Relaxed point defects in TiN2Zn (P3m1)

Each is one defect in a periodic cell, named by the atoms that it adds and removes. Nearby atoms may have rearranged, and its site needn't be the most stable one. Unless it was free, the lattice is the bulk crystal's, which may come from another functional.

One N vacancy (N31Ti16Zn16, charge +3), loosely relaxed in r2SCAN+rVV10:
63
Lattice="7.6451 2.6483 -5.1901 -1.529 7.945 -5.1901 7.6451 2.6483 5.1901" pbc="T T T"
Zn 6.107 8.791 -8.038
N 4.538 6.219 -6.177
N 3.038 8.859 -6.151
N 7.645 6.135 -6.077
N 6.105 8.831 -6.121
N 9.177 8.83 -6.144
N 10.702 11.479 -6.142
Ti 5.951 5.418 -5.274
Ti 1.484 8.014 -5.261
Ti 7.624 7.961 -5.264
Ti 4.497 8.046 -5.214
Ti 10.708 8.029 -5.224
Ti 9.168 10.641 -5.188
Ti 12.17 10.57 -5.223
N 3.046 7.056 -3.951
N 4.679 4.406 -3.932
N 6.148 6.98 -3.932
N 9.185 7.004 -3.941
N -0.062 7.089 -3.948
N 4.56 9.691 -3.933
N 7.643 9.695 -3.936
N 10.724 9.7 -3.949
N 12.286 12.374 -3.945
Zn 3.067 3.54 -2.915
Zn 1.531 6.183 -2.873
Zn 4.584 6.174 -2.871
Zn 3.034 8.817 -2.873
Zn 6.095 8.802 -2.916
Zn 9.182 8.831 -2.889
Zn 12.254 8.793 -2.894
Zn 10.705 11.465 -2.884
Zn 5.893 3.359 -2.777
Zn 9.382 3.371 -2.796
Zn 10.701 6.171 -2.846
Zn 7.664 6.463 -2.787
N 3.1 3.563 -0.992
N 6.116 8.771 -0.994
N 9.147 8.837 -0.961
N 1.475 0.915 -0.901
N 6.138 3.542 -0.927
N 9.169 3.544 -0.943
N 4.593 6.18 -0.946
N 7.651 6.164 -0.933
N 10.704 6.198 -0.93
N 13.806 6.21 -0.89
Ti 1.68 2.763 -0.101
Ti 12.247 5.369 -0.067
Ti 6.109 10.404 -0.117
Ti 7.682 2.677 0.012
Ti 6.145 5.327 0.031
Ti 9.207 5.31 -0.006
Ti 10.601 8.029 -0.023
Ti 4.67 2.748 0.054
Ti 7.649 7.883 0.052
N 2.97 1.767 1.253
N 4.608 4.375 1.267
N 7.656 4.394 1.263
N 10.703 4.401 1.254
N 6.152 7.029 1.262
N 9.174 7.078 1.253
Zn 6.15 3.523 2.375
Zn 9.174 3.522 2.358
Zn 7.662 6.124 2.38

One N vacancy (N31Ti16Zn16, charge +1), loosely relaxed in r2SCAN+rVV10:
63
Lattice="7.6451 2.6483 -5.1901 -1.529 7.945 -5.1901 7.6451 2.6483 5.1901" pbc="T T T"
Zn 6.124 8.809 -8.039
N 4.547 6.209 -6.159
N 7.646 6.141 -6.094
N 3.036 8.849 -6.132
N 6.114 8.814 -6.118
N 9.175 8.822 -6.129
N 10.708 11.48 -6.127
Ti 5.985 5.401 -5.253
Ti 2.963 5.375 -5.206
Ti 7.612 7.94 -5.198
Ti 1.445 8.023 -5.162
Ti 4.504 8.033 -5.21
Ti 10.704 8.009 -5.202
Ti 9.18 10.619 -5.234
Ti 12.189 10.591 -5.198
N 4.673 4.394 -3.914
N 3.062 7.047 -3.922
N 6.163 6.991 -3.912
N 9.174 7.013 -3.922
N -0.035 7.114 -3.931
N 4.558 9.682 -3.927
N 7.633 9.696 -3.927
N 10.709 9.704 -3.926
N 12.269 12.37 -3.927
Zn 3.102 3.548 -2.9
Zn 6.303 3.606 -2.917
Zn 8.956 3.648 -2.929
Zn 7.661 5.982 -2.92
Zn 1.493 6.227 -2.859
Zn 4.589 6.171 -2.862
Zn 2.999 8.822 -2.86
Zn 6.109 8.765 -2.897
Zn 9.15 8.794 -2.868
Zn 12.251 8.809 -2.884
Zn 10.713 11.499 -2.867
Zn 10.711 6.169 -2.848
N 6.13 3.531 -0.964
N 9.181 3.535 -0.973
N 3.085 3.564 -0.976
N 7.654 6.178 -0.967
N 6.103 8.787 -0.975
N 1.484 0.912 -0.906
N 4.586 6.18 -0.937
N 10.719 6.194 -0.928
N 13.796 6.205 -0.901
N 9.154 8.847 -0.941
Ti 1.646 2.753 -0.064
Ti 6.109 10.45 -0.077
Ti 4.663 2.725 -0.007
Ti 7.695 2.674 -0.006
Ti 6.137 5.313 -0.002
Ti 9.21 5.294 -0.02
Ti 12.252 5.377 0.004
Ti 7.648 7.878 0.001
N 2.985 1.755 1.267
N 4.614 4.384 1.263
N 7.659 4.39 1.251
N 10.696 4.41 1.26
N 6.154 7.035 1.262
N 9.175 7.086 1.258
Zn 6.145 3.505 2.358
Zn 9.183 3.516 2.352
Zn 7.672 6.136 2.357

One N vacancy (N31Ti16Zn16, charge -1), loosely relaxed in r2SCAN+rVV10:
63
Lattice="7.6451 2.6483 -5.1901 -1.529 7.945 -5.1901 7.6451 2.6483 5.1901" pbc="T T T"
Zn 6.133 8.825 -8.074
N 4.591 6.185 -6.172
N 6.12 8.82 -6.156
N 9.18 8.824 -6.156
N 10.707 11.476 -6.151
N 7.649 6.17 -6.139
N 3.05 8.829 -6.146
Ti 7.614 2.715 -5.165
Ti 9.116 5.305 -5.157
Ti 3.036 5.363 -5.219
Ti 6.076 5.364 -5.218
Ti 4.545 7.988 -5.228
Ti 7.642 7.995 -5.217
Ti 9.266 10.557 -5.168
Ti 1.458 8.013 -5.137
N 7.657 9.691 -3.976
N 4.612 4.404 -3.939
N 7.7 4.377 -3.92
N 3.083 7.044 -3.936
N 6.132 7.025 -3.938
N 9.195 7.048 -3.936
N 0.023 7.057 -3.926
N 4.616 9.694 -3.937
N 10.687 9.722 -3.93
N 12.253 12.346 -3.939
Zn 3.077 3.513 -2.896
Zn 6.136 3.524 -2.877
Zn 10.705 6.138 -2.868
Zn 1.54 6.174 -2.881
Zn 4.601 6.158 -2.867
Zn 7.664 6.16 -2.87
Zn 3.061 8.81 -2.875
Zn 6.142 8.794 -2.883
Zn 9.171 8.815 -2.866
Zn 12.225 8.818 -2.898
Zn 10.71 11.491 -2.873
Zn 9.176 3.516 -2.493
N 1.53 0.889 -0.96
N 3.061 3.526 -0.979
N 6.124 3.536 -0.961
N 7.645 6.167 -0.955
N 10.708 6.181 -0.954
N 6.123 8.835 -0.972
N 9.177 8.841 -0.953
N 4.591 6.178 -0.947
N 13.774 6.183 -0.947
Ti 7.566 2.621 0.006
Ti 4.549 2.688 -0.037
Ti 3.056 5.278 -0.035
Ti 6.128 5.316 -0.009
Ti 12.207 5.329 -0.035
Ti 9.168 5.407 0.017
Ti 4.612 7.976 -0.045
Ti 7.628 8.013 -0.036
N 7.653 4.401 1.229
N 10.708 4.398 1.217
N 6.115 7.053 1.249
N 3.065 1.73 1.265
N 4.582 4.389 1.256
N 9.182 7.044 1.257
Zn 6.122 3.532 2.321
Zn 9.179 3.523 2.292
Zn 7.636 6.168 2.319

One N vacancy (N31Ti16Zn16, charge +2, atomic moments summing to 0.6 μB), loosely relaxed in r2SCAN+rVV10:
63
Lattice="7.6451 2.6483 -5.1901 -1.529 7.945 -5.1901 7.6451 2.6483 5.1901" pbc="T T T"
Zn 6.117 8.786 -8.039
N 4.546 6.213 -6.166
N 7.646 6.141 -6.087
N 6.109 8.824 -6.12
N 9.176 8.826 -6.137
N 3.036 8.851 -6.141
N 10.707 11.479 -6.135
Ti 5.975 5.411 -5.26
Ti 2.963 5.379 -5.207
Ti 1.474 8.021 -5.215
Ti 4.506 8.04 -5.211
Ti 7.622 7.961 -5.237
Ti 10.706 8.015 -5.211
Ti 9.174 10.635 -5.216
Ti 12.181 10.583 -5.209
N 4.674 4.399 -3.923
N 6.151 6.985 -3.921
N 9.18 7.009 -3.928
N -0.05 7.094 -3.939
N 3.051 7.051 -3.937
N 4.559 9.684 -3.928
N 7.639 9.692 -3.933
N 10.718 9.702 -3.941
N 12.276 12.366 -3.934
Zn 3.089 3.542 -2.907
Zn 6.119 3.486 -2.856
Zn 9.141 3.519 -2.872
Zn 1.502 6.214 -2.867
Zn 4.578 6.172 -2.866
Zn 7.665 6.215 -2.857
Zn 3.009 8.819 -2.866
Zn 6.106 8.775 -2.905
Zn 9.166 8.811 -2.881
Zn 12.251 8.796 -2.887
Zn 10.71 11.483 -2.876
Zn 10.709 6.169 -2.847
N 9.171 3.541 -0.957
N 3.089 3.561 -0.983
N 6.112 8.784 -0.983
N 9.153 8.842 -0.953
N 1.481 0.912 -0.904
N 6.135 3.537 -0.945
N 4.589 6.18 -0.941
N 7.653 6.17 -0.946
N 10.711 6.196 -0.928
N 13.798 6.206 -0.896
Ti 1.657 2.756 -0.081
Ti 6.109 10.435 -0.092
Ti 4.664 2.741 0.02
Ti 7.684 2.682 0.011
Ti 6.142 5.33 0.017
Ti 9.21 5.307 -0.006
Ti 12.249 5.372 -0.033
Ti 7.651 7.893 0.019
N 2.976 1.757 1.262
N 4.609 4.376 1.263
N 7.657 4.39 1.262
N 10.699 4.402 1.257
N 6.153 7.026 1.261
N 9.177 7.082 1.255
Zn 6.147 3.51 2.367
Zn 9.18 3.515 2.355
Zn 7.671 6.13 2.368

One Zn vacancy (N32Ti16Zn15, charge -2), loosely relaxed in r2SCAN+rVV10:
63
Lattice="7.6451 2.6483 -5.1901 -1.529 7.945 -5.1901 7.6451 2.6483 5.1901" pbc="T T T"
Zn 6.192 8.856 -8.055
N 4.567 6.192 -6.134
N 7.652 6.186 -6.145
N 3.061 8.831 -6.146
N 6.116 8.822 -6.136
N 9.165 8.823 -6.131
N 10.708 11.487 -6.137
Ti 6.076 5.311 -5.254
Ti 7.567 7.932 -5.191
Ti 10.638 7.949 -5.212
Ti 4.506 8 -5.204
Ti 9.099 10.635 -5.238
Ti 12.169 10.616 -5.204
Ti 7.626 2.69 -5.107
Ti 9.105 5.263 -5.096
Ti 1.411 8.017 -5.078
N 7.652 4.419 -4.002
N 0.025 7.009 -4.009
N 4.653 4.383 -3.918
N 3.089 7.039 -3.908
N 6.181 7.036 -3.915
N 9.219 7.045 -3.91
N 4.6 9.67 -3.918
N 7.678 9.702 -3.926
N 10.748 9.698 -3.925
N 12.284 12.342 -3.911
Zn 3.085 3.538 -2.874
Zn 6.228 3.532 -2.858
Zn 7.708 6.1 -2.858
Zn 10.72 6.102 -2.867
Zn 1.503 6.226 -2.859
Zn 4.634 6.165 -2.877
Zn 3.007 8.825 -2.861
Zn 6.13 8.817 -2.878
Zn 9.207 8.831 -2.88
Zn 12.255 8.809 -2.866
Zn 10.731 11.465 -2.871
N 3.06 3.549 -0.959
N 10.714 6.183 -0.951
N 13.76 6.173 -0.951
N 6.1 8.825 -0.962
N 9.177 8.82 -0.968
N 1.531 0.891 -0.939
N 6.13 3.549 -0.95
N 9.167 3.541 -0.913
N 4.586 6.181 -0.947
N 7.639 6.154 -0.95
Ti 4.528 2.68 -0.061
Ti 7.588 7.998 -0.064
Ti 7.638 2.696 -0.045
Ti 6.069 5.334 0.001
Ti 9.132 5.29 -0.043
Ti 12.182 5.351 -0.002
Ti 10.611 7.994 -0.013
N 3.105 1.768 1.188
N 4.618 4.39 1.265
N 7.679 4.4 1.275
N 10.741 4.402 1.273
N 6.152 7.047 1.265
N 9.222 7.068 1.266
Zn 6.137 3.491 2.315
Zn 9.201 3.524 2.332
Zn 7.697 6.189 2.316

One Ti vacancy (N32Ti15Zn16, charge -4), loosely relaxed in r2SCAN+rVV10:
63
Lattice="7.6451 2.6483 -5.1901 -1.529 7.945 -5.1901 7.6451 2.6483 5.1901" pbc="T T T"
Zn 6.118 8.931 -8.13
N 6.114 8.831 -6.174
N 4.561 6.18 -6.135
N 7.64 6.181 -6.148
N 3.062 8.825 -6.105
N 9.164 8.839 -6.115
N 10.705 11.481 -6.149
Ti 6.123 5.18 -5.206
Ti 9.071 5.236 -5.19
Ti 4.509 7.892 -5.193
Ti 1.384 7.999 -5.201
Ti 7.558 7.955 -5.194
Ti 10.634 8.009 -5.184
Ti 9.123 10.665 -5.189
Ti 12.25 10.709 -5.197
N 4.656 4.37 -3.91
N 7.667 4.541 -3.877
N 0.14 6.975 -3.857
N 3.163 7.023 -3.894
N 6.155 7.111 -3.93
N 9.209 7.078 -3.916
N 4.619 9.726 -3.937
N 7.654 9.706 -3.933
N 10.712 9.66 -3.913
N 12.11 12.259 -3.882
Zn 6.254 3.436 -2.958
Zn 3.134 3.454 -2.86
Zn 9.094 3.463 -2.939
Zn 4.688 6.143 -2.857
Zn 10.713 6.166 -2.874
Zn 3.079 8.814 -2.882
Zn 9.172 8.825 -2.862
Zn 12.251 8.818 -2.87
Zn 6.114 8.878 -2.86
Zn 1.629 6.144 -2.839
Zn 7.669 6.246 -2.832
Zn 10.647 11.41 -2.833
N 1.663 0.978 -1
N 6.117 3.53 -0.996
N 9.178 3.535 -0.981
N 13.601 6.263 -1.018
N 6.106 8.653 -0.99
N 3.072 3.558 -0.939
N 4.578 6.166 -0.938
N 7.645 6.166 -0.919
N 10.691 6.179 -0.947
N 9.17 8.83 -0.939
Ti 4.513 2.685 -0.041
Ti 7.561 2.652 -0.045
Ti 6.068 5.339 -0.045
Ti 9.154 5.337 -0.025
Ti 12.345 5.329 -0.01
Ti 10.636 7.932 -0.032
Ti 7.544 8.061 -0.005
N 3.077 1.739 1.275
N 4.607 4.394 1.25
N 7.645 4.418 1.251
N 10.67 4.36 1.253
N 9.266 7.011 1.295
N 6.14 7.061 1.274
Zn 6.141 3.529 2.301
Zn 9.118 3.515 2.316
Zn 7.682 6.2 2.31

One interstitial N atom (N33Ti16Zn16, charge +1, atomic moments summing to 1.6 μB), loosely relaxed in r2SCAN+rVV10:
65
Lattice="7.6451 2.6483 -5.1901 -1.529 7.945 -5.1901 7.6451 2.6483 5.1901" pbc="T T T"
Zn 6.119 8.76 -8.077
Zn 7.971 11.183 -7.924
N 4.557 6.227 -6.175
N 7.641 6.234 -6.189
N 6.1 8.875 -6.16
N 9.176 8.859 -6.155
N 10.696 11.481 -6.158
N 3.034 8.852 -6.129
Ti 6.046 5.416 -5.314
Ti 7.599 8.053 -5.257
Ti 3.019 5.385 -5.225
Ti 1.502 8.041 -5.221
Ti 4.557 8.048 -5.219
Ti 10.676 8.051 -5.229
Ti 12.178 10.646 -5.217
Ti 9.158 10.684 -5.168
N 7.65 4.805 -3.979
N 0.054 6.932 -3.953
N 3.08 7.022 -3.952
N 6.115 7.086 -3.986
N 9.215 7.062 -3.986
N 10.722 9.679 -3.954
N 12.209 12.239 -3.955
N 4.652 4.376 -3.948
N 4.582 9.698 -3.927
N 7.662 9.691 -3.932
N 7.662 3.698 -3.394
Zn 3.061 3.514 -2.894
Zn 1.61 6.084 -2.87
Zn 4.643 6.137 -2.9
Zn 10.667 6.126 -2.879
Zn 3.098 8.778 -2.88
Zn 6.108 8.849 -2.89
Zn 9.196 8.823 -2.892
Zn 12.239 8.779 -2.898
Zn 10.676 11.383 -2.851
Zn 7.654 6.484 -2.818
Zn 5.818 3.253 -2.73
N 3.093 3.575 -0.97
N 4.598 6.189 -0.977
N 7.654 6.173 -0.953
N 10.715 6.181 -0.96
N 6.123 8.816 -0.974
N 9.178 8.825 -0.976
N 1.492 0.902 -0.914
N 6.097 3.543 -0.881
N 9.184 3.541 -0.894
N 13.789 6.196 -0.92
Ti 1.564 2.795 -0.14
Ti 6.091 10.514 -0.061
Ti 7.63 2.753 0.026
Ti 6.089 5.395 -0.03
Ti 9.165 5.364 -0.043
Ti 12.219 5.366 -0.037
Ti 7.659 8.003 0.009
Ti 4.598 2.757 0.065
N 6.124 7.006 1.24
N 9.203 7.023 1.225
N 3.026 1.717 1.258
N 4.591 4.373 1.278
N 7.666 4.378 1.26
N 10.73 4.389 1.268
Zn 6.123 3.527 2.348
Zn 9.182 3.522 2.347
Zn 7.653 6.14 2.282

One interstitial N atom (N33Ti16Zn16, charge +3), loosely relaxed in r2SCAN+rVV10:
65
Lattice="7.6451 2.6483 -5.1901 -1.529 7.945 -5.1901 7.6451 2.6483 5.1901" pbc="T T T"
Zn 6.144 8.773 -8.565
N 6.124 9.655 -6.839
N 6.126 8.717 -6.17
N 10.66 11.501 -6.173
N 4.585 6.234 -6.123
N 7.669 6.232 -6.114
N 3.109 8.816 -6.126
N 9.134 8.806 -6.116
Ti 6.126 5.39 -5.237
Ti 1.472 7.965 -5.218
Ti 9.12 10.592 -5.25
Ti 4.392 7.858 -4.97
Ti 7.833 7.842 -4.95
N 4.577 4.414 -3.951
N 7.655 4.38 -3.951
N 0.101 7.067 -3.987
N 7.63 9.714 -3.953
N 10.731 9.738 -3.972
N 12.2 12.38 -4.005
N 3.064 7.079 -3.881
N 6.12 7.06 -3.923
N 9.167 7.071 -3.867
N 4.613 9.713 -3.95
Zn 3.058 3.537 -2.864
Zn 9.193 3.542 -2.862
Zn 6.11 3.564 -2.861
Zn 4.614 6.119 -2.864
Zn 10.711 6.186 -2.891
Zn 6.12 8.83 -2.855
Zn 3.01 8.92 -2.872
Zn 9.242 8.916 -2.873
Zn 12.218 8.856 -2.854
Zn 10.712 11.48 -2.862
Zn 1.534 6.147 -2.848
Zn 7.612 6.078 -2.846
N 1.545 0.911 -0.974
N 3.066 3.54 -0.957
N 4.577 6.192 -0.977
N 7.661 6.184 -0.957
N 10.712 6.197 -0.976
N 13.742 6.227 -0.964
N 9.208 8.848 -0.984
N 6.144 3.562 -0.931
N 9.148 3.556 -0.928
N 6.11 8.85 -0.949
Ti 7.694 7.97 -0.16
Ti 4.604 2.669 -0.092
Ti 15.227 5.397 -0.096
Ti 10.707 7.92 -0.053
Ti 4.481 8.004 -0.129
Ti 1.563 2.623 -0.039
Ti 3.11 5.33 -0.027
Ti 12.231 5.342 0.036
Ti 6.089 5.415 -0.009
Ti 9.228 5.366 -0.027
Ti 7.623 2.934 0.268
N 3.043 1.788 1.226
N 4.557 4.442 1.238
N 10.719 4.435 1.241
N 9.2 7.067 1.215
N 6.149 6.971 1.252
N 7.648 4.439 1.366
Zn 9.279 3.543 2.331
Zn 5.995 3.555 2.341
Zn 7.696 6.222 2.355

One interstitial N atom (N33Ti16Zn16, charge -1), loosely relaxed in r2SCAN+rVV10:
65
Lattice="7.6451 2.6483 -5.1901 -1.529 7.945 -5.1901 7.6451 2.6483 5.1901" pbc="T T T"
N 4.666 9.716 -9.102
Zn 6.177 8.842 -8.029
N 3.086 8.818 -6.197
N 9.174 8.864 -6.157
N 4.617 6.202 -6.134
N 7.647 6.214 -6.133
N 6.109 8.804 -6.11
N 10.876 11.518 -6.148
Ti 1.52 7.977 -5.292
Ti 9.157 10.672 -5.254
Ti 3.023 5.325 -5.19
Ti 6.094 5.353 -5.194
Ti 4.561 7.98 -5.202
Ti 7.587 8.023 -5.188
Ti 10.652 8.012 -5.216
Ti 12.216 10.615 -5.184
N 4.651 4.388 -3.917
N 7.676 4.437 -3.949
N 0.064 7.034 -3.949
N 6.155 7.039 -3.92
N 9.238 7.038 -3.945
N 3.106 7.071 -3.932
N 7.667 9.649 -3.872
N 4.595 9.681 -3.894
N 10.737 9.703 -3.949
Zn 9.228 3.536 -3.171
Zn 3.084 3.514 -2.922
Zn 1.583 6.175 -2.886
Zn 4.608 6.156 -2.868
Zn 7.7 6.185 -2.869
Zn 10.752 6.168 -2.886
Zn 3.065 8.825 -2.869
Zn 9.216 8.811 -2.875
Zn 12.286 8.842 -2.861
Zn 10.752 11.485 -2.92
Zn 6.186 3.535 -2.839
Zn 6.126 8.775 -2.836
N 9.913 3.975 -1.441
N 1.537 0.89 -0.963
N 3.057 3.572 -1.006
N 7.674 6.168 -0.955
N 10.832 6.304 -0.974
N 9.194 8.823 -0.957
N 6.113 3.542 -0.921
N 4.605 6.182 -0.947
N 13.795 6.201 -0.943
N 6.159 8.829 -0.935
N 8.893 3.371 -0.833
Ti 1.506 2.72 -0.076
Ti 4.517 2.672 -0.091
Ti 9.159 5.28 -0.07
Ti 6.064 5.275 -0.011
Ti 12.231 5.371 -0.048
Ti 7.616 7.934 0.016
Ti 7.569 2.658 0.187
N 3.161 1.792 1.125
N 4.613 4.426 1.245
N 10.729 4.382 1.212
N 9.214 7.045 1.243
N 7.642 4.402 1.333
N 6.179 7.063 1.282
Zn 6.08 3.534 2.342
Zn 9.198 3.508 2.309
Zn 7.685 6.17 2.324
Ti 7.599 2.645 5.151

One interstitial N atom (N33Ti16Zn16, charge -3), loosely relaxed in r2SCAN+rVV10:
65
Lattice="7.6451 2.6483 -5.1901 -1.529 7.945 -5.1901 7.6451 2.6483 5.1901" pbc="T T T"
Zn 6.131 8.791 -8.036
N 6.144 10.58 -7.259
N 7.649 6.167 -6.171
N 10.714 11.478 -6.168
N 4.574 6.161 -6.113
N 3.072 8.837 -6.116
N 9.177 8.832 -6.123
N 6.107 8.549 -6.048
Ti 3.018 5.35 -5.19
Ti 6.097 5.294 -5.226
Ti 9.108 5.309 -5.232
Ti 7.618 7.944 -5.157
Ti 1.466 7.986 -5.24
Ti 10.671 7.955 -5.214
Ti 9.151 10.626 -5.153
Ti 12.168 10.64 -5.216
Ti 4.565 7.955 -5.148
N 7.66 4.442 -4.078
N 0.078 7.01 -4.09
N 12.222 12.328 -4.081
N 4.599 9.693 -3.954
N 7.668 9.7 -3.956
N 1.581 4.427 -3.895
N 4.653 4.377 -3.911
N 3.076 7.012 -3.898
N 6.14 7.001 -3.857
N 9.187 7.031 -3.901
N 10.748 9.719 -3.904
Zn 1.514 6.179 -2.857
Zn 3.053 8.795 -2.893
Zn 6.128 8.842 -2.917
Zn 9.21 8.819 -2.892
Zn 3.104 3.539 -2.847
Zn 6.117 3.527 -2.827
Zn 9.211 3.535 -2.841
Zn 4.605 6.135 -2.843
Zn 7.663 6.127 -2.847
Zn 10.702 6.161 -2.839
Zn 12.248 8.83 -2.842
Zn 10.767 11.488 -2.837
N 1.539 0.89 -1.003
N 13.748 6.185 -0.996
N 6.12 8.813 -1
N 9.197 8.816 -0.983
N 3.052 3.552 -0.929
N 9.409 3.691 -0.857
N 4.556 6.187 -0.928
N 7.645 6.162 -0.932
N 10.722 6.215 -0.921
N 5.885 3.663 -0.847
Ti 7.645 2.657 -0.259
Ti 4.557 2.681 0.03
Ti 6.073 5.332 0.017
Ti 12.199 5.318 -0.019
Ti 15.221 5.315 -0.025
Ti 9.157 5.357 0.036
Ti 7.587 8.009 -0.042
N 7.67 4.422 1.234
N 3.038 1.723 1.291
N 4.567 4.413 1.344
N 10.786 4.419 1.335
N 6.142 7.091 1.288
Zn 6.166 3.509 2.269
Zn 9.175 3.531 2.267
Zn 7.665 6.197 2.296

One interstitial N atom (N33Ti16Zn16, charge +2, atomic moments summing to 0.8 μB), loosely relaxed in r2SCAN+rVV10:
65
Lattice="7.6451 2.6483 -5.1901 -1.529 7.945 -5.1901 7.6451 2.6483 5.1901" pbc="T T T"
Zn 6.13 8.792 -8.066
Zn 8.026 11.233 -7.912
N 4.533 6.225 -6.185
N 7.645 6.218 -6.19
N 9.179 8.847 -6.16
N 6.1 8.862 -6.151
N 3.04 8.849 -6.146
N 10.696 11.476 -6.149
Ti 6.015 5.413 -5.338
Ti 7.599 8.013 -5.279
Ti 1.466 8.006 -5.238
Ti 4.518 8.019 -5.225
Ti 10.675 8.009 -5.232
Ti 9.155 10.643 -5.164
Ti 12.152 10.584 -5.225
N 7.647 4.698 -4.051
N 4.646 4.393 -3.961
N 0.004 7.033 -3.969
N 3.084 7.038 -3.954
N 6.148 7.037 -3.973
N 9.207 7.042 -3.977
N 10.736 9.699 -3.955
N 12.27 12.319 -3.972
N 4.586 9.696 -3.926
N 7.671 9.685 -3.926
N 7.659 3.931 -3.143
Zn 3.041 3.529 -2.915
Zn 1.591 6.138 -2.882
Zn 4.641 6.143 -2.9
Zn 10.687 6.159 -2.875
Zn 3.111 8.787 -2.873
Zn 6.111 8.839 -2.914
Zn 9.219 8.845 -2.886
Zn 12.254 8.805 -2.899
Zn 10.707 11.427 -2.869
Zn 7.677 6.6 -2.775
Zn 5.763 3.28 -2.719
N 3.107 3.571 -0.992
N 4.593 6.171 -0.973
N 10.701 6.181 -0.959
N 6.113 8.782 -0.999
N 9.161 8.83 -0.969
N 1.481 0.909 -0.921
N 6.097 3.524 -0.873
N 9.19 3.528 -0.885
N 7.651 6.163 -0.943
N 13.797 6.197 -0.924
Ti 1.597 2.778 -0.165
Ti 12.218 5.367 -0.055
Ti 6.087 10.411 -0.116
Ti 7.627 2.705 0.025
Ti 6.078 5.331 -0.012
Ti 9.17 5.307 -0.031
Ti 7.657 7.904 0.034
Ti 10.64 8.007 -0.042
Ti 4.592 2.702 0.073
N 3.037 1.749 1.243
N 6.139 7.032 1.241
N 9.181 7.063 1.229
N 4.6 4.393 1.272
N 7.672 4.385 1.255
N 10.732 4.401 1.267
Zn 6.135 3.538 2.346
Zn 9.187 3.522 2.34
Zn 7.652 6.14 2.289

One interstitial N atom (N33Ti16Zn16, charge -2, atomic moments summing to 0.8 μB), loosely relaxed in r2SCAN+rVV10:
65
Lattice="7.6451 2.6483 -5.1901 -1.529 7.945 -5.1901 7.6451 2.6483 5.1901" pbc="T T T"
Zn 6.161 8.803 -8.051
N 6.261 10.593 -7.196
N 7.637 6.172 -6.17
N 4.573 6.159 -6.116
N 6.083 8.592 -6.076
N 3.061 8.832 -6.126
N 9.164 8.837 -6.131
N 10.716 11.483 -6.145
Ti 1.46 7.975 -5.252
Ti 6.073 5.292 -5.219
Ti 9.1 5.325 -5.243
Ti 3.015 5.355 -5.195
Ti 7.586 7.934 -5.167
Ti 4.535 7.969 -5.161
Ti 10.643 7.965 -5.217
Ti 9.156 10.627 -5.168
Ti 12.181 10.634 -5.202
N 7.678 4.429 -4.053
N 0.094 7.012 -4.081
N 4.607 9.688 -3.951
N 7.651 9.707 -3.961
N 12.257 12.327 -4.008
N 1.575 4.413 -3.908
N 4.661 4.374 -3.909
N 3.088 7.013 -3.904
N 6.145 7.008 -3.875
N 9.185 7.034 -3.916
N 10.733 9.706 -3.915
Zn 3.105 3.537 -2.857
Zn 9.262 3.548 -2.887
Zn 7.663 6.128 -2.853
Zn 1.533 6.171 -2.863
Zn 3.076 8.796 -2.874
Zn 6.125 8.828 -2.902
Zn 9.189 8.819 -2.898
Zn 6.167 3.505 -2.817
Zn 4.614 6.131 -2.843
Zn 10.708 6.175 -2.843
Zn 12.245 8.834 -2.844
Zn 10.764 11.477 -2.846
N 1.531 0.891 -0.997
N 13.752 6.178 -0.985
N 6.11 8.818 -0.989
N 9.192 8.811 -0.989
N 3.048 3.552 -0.94
N 9.363 3.673 -0.891
N 4.552 6.19 -0.928
N 7.636 6.172 -0.941
N 10.718 6.205 -0.923
N 5.917 3.632 -0.849
Ti 7.644 2.661 -0.15
Ti 4.537 2.678 0.013
Ti 6.039 5.317 0.021
Ti 12.173 5.327 0.001
Ti 15.218 5.33 -0.032
Ti 9.113 5.38 0.02
Ti 7.582 8.012 -0.043
N 7.671 4.407 1.238
N 3.072 1.736 1.281
N 4.575 4.418 1.328
N 10.782 4.409 1.31
N 6.142 7.083 1.281
Zn 6.15 3.507 2.282
Zn 9.185 3.536 2.276
Zn 7.659 6.189 2.296

One interstitial Zn atom (N32Ti16Zn17, charge +2), loosely relaxed in r2SCAN+rVV10:
65
Lattice="7.6451 2.6483 -5.1901 -1.529 7.945 -5.1901 7.6451 2.6483 5.1901" pbc="T T T"
Zn 6.092 8.747 -8.058
N 10.702 11.465 -6.164
N 4.596 6.166 -6.137
N 7.67 6.169 -6.113
N 3.056 8.829 -6.101
N 6.138 8.83 -6.142
N 9.169 8.84 -6.125
Ti 4.591 7.963 -5.277
Ti 3.004 5.362 -5.188
Ti 6.131 5.36 -5.203
Ti 7.638 7.957 -5.212
Ti 12.15 10.67 -5.207
Ti 9.179 5.329 -5.119
Ti 1.515 7.993 -5.141
Ti 9.104 10.583 -5.026
N 4.596 4.361 -3.878
N 7.633 4.393 -3.923
N 0.014 6.988 -3.921
N 3.091 6.987 -3.927
N 6.141 7.032 -3.936
N 9.163 7.062 -3.913
N 4.676 9.703 -3.935
N 7.692 9.699 -3.907
N 10.723 9.686 -3.927
N 12.244 12.328 -3.928
Zn 4.648 6.104 -2.868
Zn 3.446 8.597 -2.864
Zn 6.203 8.788 -2.869
Zn 12.282 8.863 -2.865
Zn 8.8 3.258 -2.816
Zn 3.04 3.477 -2.8
Zn 6.102 3.498 -2.823
Zn 7.654 6.148 -2.837
Zn 1.542 6.151 -2.847
Zn 10.741 6.619 -2.831
Zn 9.177 8.834 -2.822
Zn 10.722 11.449 -2.819
Zn 10.702 4.407 -1.901
N 4.583 6.19 -0.96
N 6.107 8.835 -0.954
N 1.554 0.891 -0.904
N 3.068 3.519 -0.894
N 6.119 3.531 -0.92
N 9.189 3.52 -0.942
N 7.652 6.177 -0.925
N 10.717 6.167 -0.937
N 13.747 6.182 -0.933
N 9.178 8.829 -0.916
Ti 3.024 5.36 -0.076
Ti 4.559 2.684 0.045
Ti 7.577 2.688 0.002
Ti 6.05 5.365 -0.014
Ti 7.573 8.006 -0.001
Ti 9.052 5.389 0.129
Ti 12.245 5.416 0.154
N 3.103 1.742 1.31
N 4.655 4.418 1.265
N 7.688 4.397 1.284
N 10.736 4.372 1.303
N 6.151 7.032 1.257
N 9.206 7.023 1.302
Zn 6.144 3.52 2.343
Zn 9.181 3.535 2.38
Zn 7.639 6.172 2.362
Ti 7.613 2.702 5.12
